Relaxed structures from a DFT study of these cases:
- Al (Fm-3m)
- pseudomorphic Al on bare TaC(100)

They can include metastable forms and reference structures, such as a clean host or a free molecule. Learned potentials proposed many of the starting structures, and made any amorphous part.

Whole layers (AlC8Ta8), relaxed in r2SCAN+rVV10 with the first 4 atoms held:
17
Lattice="2.6203 -1.7468 0 1.7468 2.6203 0 0 0 37.6" pbc="T T F"
Ta 0 0 2
C 2.184 0.437 2
C 0 0 4.227
Ta 2.184 0.437 4.227
Ta 0 0 6.46
C 2.184 0.437 6.453
C 0 0 8.662
Ta 2.184 0.437 8.703
Ta 0 0 10.885
C 2.184 0.437 10.924
C 0 0 13.126
Ta 2.184 0.437 13.137
Ta 0 0 15.345
C 2.184 0.437 15.381
Ta 2.184 0.437 17.517
C 0 0 17.624
Al 2.184 0.437 20.479

Whole layers (AlC8Ta8), relaxed in r2SCAN+rVV10 with the first 4 atoms held:
17
Lattice="2.6203 -1.7468 0 1.7468 2.6203 0 0 0 37.6" pbc="T T F"
Ta 0 0 2
C 2.184 0.437 2
C 0 0 4.227
Ta 2.184 0.437 4.227
Ta 2.619 -1.746 6.445
C 2.183 0.437 6.455
C 2.619 -1.746 8.653
Ta 2.182 0.438 8.706
Ta 2.618 -1.745 10.884
C 2.181 0.438 10.91
C 2.617 -1.745 13.126
Ta 2.18 0.439 13.103
C 2.18 0.439 15.348
Ta 2.617 -1.744 15.354
Ta 2.18 0.439 17.474
C 2.616 -1.744 17.594
Al 2.616 -1.744 19.66

Whole layers (AlC8Ta8), relaxed in PBEsol with the first 4 atoms held:
17
Lattice="2.6203 -1.7468 0 1.7468 2.6203 0 0 0 37.6" pbc="T T F"
Ta 0 0 2
C 2.184 0.437 2
C 0 0 4.227
Ta 2.184 0.437 4.227
Ta 0 0 6.434
C 2.184 0.437 6.442
C 0 0 8.635
Ta 2.184 0.437 8.679
Ta 0 0 10.855
C 2.184 0.437 10.878
C 0 0 13.085
Ta 2.184 0.437 13.068
Ta 0 0 15.303
C 2.184 0.437 15.298
Ta 2.184 0.437 17.412
C 0 0 17.542
Al 0 0 19.609

Whole layers (AlC8Ta8), relaxed in rev-vdW-DF2 with the first 4 atoms held:
17
Lattice="2.6203 -1.7468 0 1.7468 2.6203 0 0 0 37.6" pbc="T T F"
Ta 0 0 2
C 2.184 0.437 2
C 0 0 4.227
Ta 2.184 0.437 4.227
Ta 0 0 6.453
C 2.184 0.437 6.463
C 0 0 8.668
Ta 2.184 0.437 8.718
Ta 0 0 10.904
C 2.184 0.437 10.932
Ta 2.184 0.437 13.136
C 0 0 13.153
Ta 0 0 15.387
C 2.184 0.437 15.379
Ta 2.184 0.437 17.504
C 0 0 17.66
Al 0 0 19.748

Whole layers (AlC8Ta8), relaxed in RPBE with the first 4 atoms held:
17
Lattice="2.6203 -1.7468 0 1.7468 2.6203 0 0 0 37.6" pbc="T T F"
Ta 0 0 2
C 2.184 0.437 2
C 0 0 4.227
Ta 2.184 0.437 4.227
Ta 0 0 6.477
C 2.184 0.437 6.489
C 0 0 8.713
Ta 2.184 0.437 8.768
Ta 0 0 10.969
C 2.184 0.437 11.002
C 0 0 13.243
Ta 2.184 0.437 13.226
Ta 0 0 15.5
C 2.184 0.437 15.491
Ta 2.184 0.437 17.636
C 0 0 17.801
Al 0 0 19.912

Whole layers (Al2C8Ta8), relaxed in r2SCAN+rVV10 with the first 4 atoms held:
18
Lattice="2.6203 -1.7468 0 1.7468 2.6203 0 0 0 37.6" pbc="T T F"
Ta 0 0 2
C 2.184 0.437 2
C 0 0 4.227
Ta 2.184 0.437 4.227
Ta 0 0 6.447
C 2.184 0.437 6.457
C 0 0 8.655
Ta 2.184 0.437 8.711
Ta 0 0 10.885
C 2.184 0.437 10.916
C 0 0 13.13
Ta 2.184 0.437 13.113
C 2.184 0.437 15.348
Ta 0 0 15.372
Ta 2.184 0.437 17.488
C 0 0 17.607
Al 0 0 19.609
Al 2.184 0.437 21.185

Whole layers (Al2C8Ta8), relaxed in r2SCAN+rVV10 with the first 4 atoms held:
18
Lattice="2.6203 -1.7468 0 1.7468 2.6203 0 0 0 37.6" pbc="T T F"
Ta 0 0 2
C 2.184 0.437 2
C 0 0 4.227
Ta 2.184 0.437 4.227
Ta 0 0 6.456
C 2.184 0.436 6.455
C 0.001 0 8.66
Ta 2.184 0.436 8.708
Ta 0.001 -0.001 10.882
C 2.184 0.436 10.922
C 0.001 -0.001 13.134
Ta 2.184 0.436 13.132
C 2.184 0.436 15.347
Ta 0.001 -0.001 15.365
Ta 2.184 0.436 17.475
C 0.001 -0.001 17.715
Al 0.874 1.31 19.888
Al 1.311 -0.874 21.619

Whole layers (Al2C8Ta8), relaxed in PBEsol with the first 4 atoms held:
18
Lattice="2.6203 -1.7468 0 1.7468 2.6203 0 0 0 37.6" pbc="T T F"
Ta 0 0 2
C 2.184 0.437 2
C 0 0 4.227
Ta 2.184 0.437 4.227
Ta 0 0 6.436
C 2.184 0.437 6.443
C 0 0 8.636
Ta 2.184 0.437 8.682
Ta 0 0 10.857
C 2.184 0.437 10.882
C 0 0 13.088
Ta 2.184 0.437 13.075
Ta 0 0 15.316
C 2.184 0.437 15.298
Ta 2.184 0.437 17.426
C 0 0 17.547
Al 0 0 19.554
Al 2.184 0.437 21.16

Whole layers (Al2C8Ta8), relaxed in rev-vdW-DF2 with the first 4 atoms held:
18
Lattice="2.6203 -1.7468 0 1.7468 2.6203 0 0 0 37.6" pbc="T T F"
Ta 0 0 2
C 2.184 0.437 2
C 0 0 4.227
Ta 2.184 0.437 4.227
Ta 0 0 6.453
C 2.184 0.437 6.464
C 0 0 8.67
Ta 2.184 0.437 8.721
Ta 0 0 10.906
C 2.184 0.437 10.935
Ta 2.184 0.437 13.142
C 0 0 13.156
Ta 0 0 15.401
C 2.184 0.437 15.381
Ta 2.184 0.437 17.52
C 0 0 17.659
Al 0 0 19.677
Al 2.184 0.437 21.317

Whole layers (Al2C8Ta8), relaxed in RPBE with the first 4 atoms held:
18
Lattice="2.6203 -1.7468 0 1.7468 2.6203 0 0 0 37.6" pbc="T T F"
Ta 0 0 2
C 2.184 0.437 2
C 0 0 4.227
Ta 2.184 0.437 4.227
Ta 0 0 6.476
C 2.184 0.437 6.49
C 0 0 8.713
Ta 2.184 0.437 8.77
Ta 0 0 10.972
C 2.184 0.437 11.004
C 0 0 13.245
Ta 2.184 0.437 13.231
Ta 0 0 15.511
C 2.184 0.437 15.49
Ta 2.184 0.437 17.648
C 0 0 17.798
Al 0 0 19.837
Al 2.184 0.437 21.499

Whole layers (Al3C8Ta8), relaxed in r2SCAN+rVV10 with the first 4 atoms held:
19
Lattice="2.6203 -1.7468 0 1.7468 2.6203 0 0 0 37.6" pbc="T T F"
Ta 0 0 2
C 2.184 0.437 2
C 0 0 4.227
Ta 2.184 0.437 4.227
C 2.183 0.436 6.453
Ta 1.746 2.619 6.456
Ta 2.183 0.435 8.707
C 1.746 2.618 8.658
C 2.182 0.434 10.924
Ta 1.746 2.618 10.88
Ta 2.182 0.433 13.136
C 1.745 2.617 13.127
C 2.182 0.433 15.349
Ta 1.745 2.616 15.364
Ta 2.182 0.433 17.469
C 1.745 2.616 17.628
Al 1.745 2.616 19.634
Al 2.182 0.433 21.21
Al 1.746 2.617 22.891

Whole layers (Al3C8Ta8), relaxed in PBEsol with the first 4 atoms held:
19
Lattice="2.6203 -1.7468 0 1.7468 2.6203 0 0 0 37.6" pbc="T T F"
Ta 0 0 2
C 2.184 0.437 2
C 0 0 4.227
Ta 2.184 0.437 4.227
Ta 0 0 6.441
C 2.184 0.437 6.441
C 0 0 8.638
Ta 2.184 0.436 8.679
Ta 0.001 0 10.853
C 2.184 0.436 10.889
C 0.001 0 13.087
Ta 2.184 0.436 13.09
Ta 0.001 0 15.31
C 2.184 0.436 15.299
Ta 2.184 0.436 17.409
C 0.001 0 17.565
Al 0.001 -0.001 19.577
Al 2.184 0.436 21.189
Al 0.001 0 22.91

Whole layers (Al3C8Ta8), relaxed in rev-vdW-DF2 with the first 4 atoms held:
19
Lattice="2.6203 -1.7468 0 1.7468 2.6203 0 0 0 37.6" pbc="T T F"
Ta 0 0 2
C 2.184 0.437 2
C 0 0 4.227
Ta 2.184 0.437 4.227
Ta 0 0 6.46
C 2.183 0.437 6.461
C 2.62 -1.746 8.671
Ta 2.183 0.437 8.717
Ta 2.62 -1.746 10.9
C 2.183 0.437 10.942
C 2.619 -1.746 13.153
Ta 2.183 0.437 13.159
Ta 2.619 -1.746 15.393
C 2.183 0.437 15.379
Ta 2.183 0.437 17.501
C 2.619 -1.746 17.683
Al 1.748 2.619 19.707
Al 2.184 0.436 21.337
Al 1.748 2.619 23.118

Whole layers (Al3C8Ta8), relaxed in RPBE with the first 4 atoms held:
19
Lattice="2.6203 -1.7468 0 1.7468 2.6203 0 0 0 37.6" pbc="T T F"
Ta 0 0 2
C 2.184 0.437 2
C 0 0 4.227
Ta 2.184 0.437 4.227
Ta 0 0 6.484
C 2.184 0.437 6.488
C 0 0 8.717
Ta 2.183 0.437 8.769
Ta 0 0 10.966
C 2.183 0.437 11.014
C 2.62 -1.747 13.245
Ta 2.183 0.437 13.252
Ta 2.62 -1.747 15.506
C 2.183 0.437 15.493
Ta 2.183 0.437 17.632
C 2.62 -1.747 17.83
Al 4.364 0.872 19.883
Al 2.18 0.435 21.549
Al 4.362 0.871 23.328
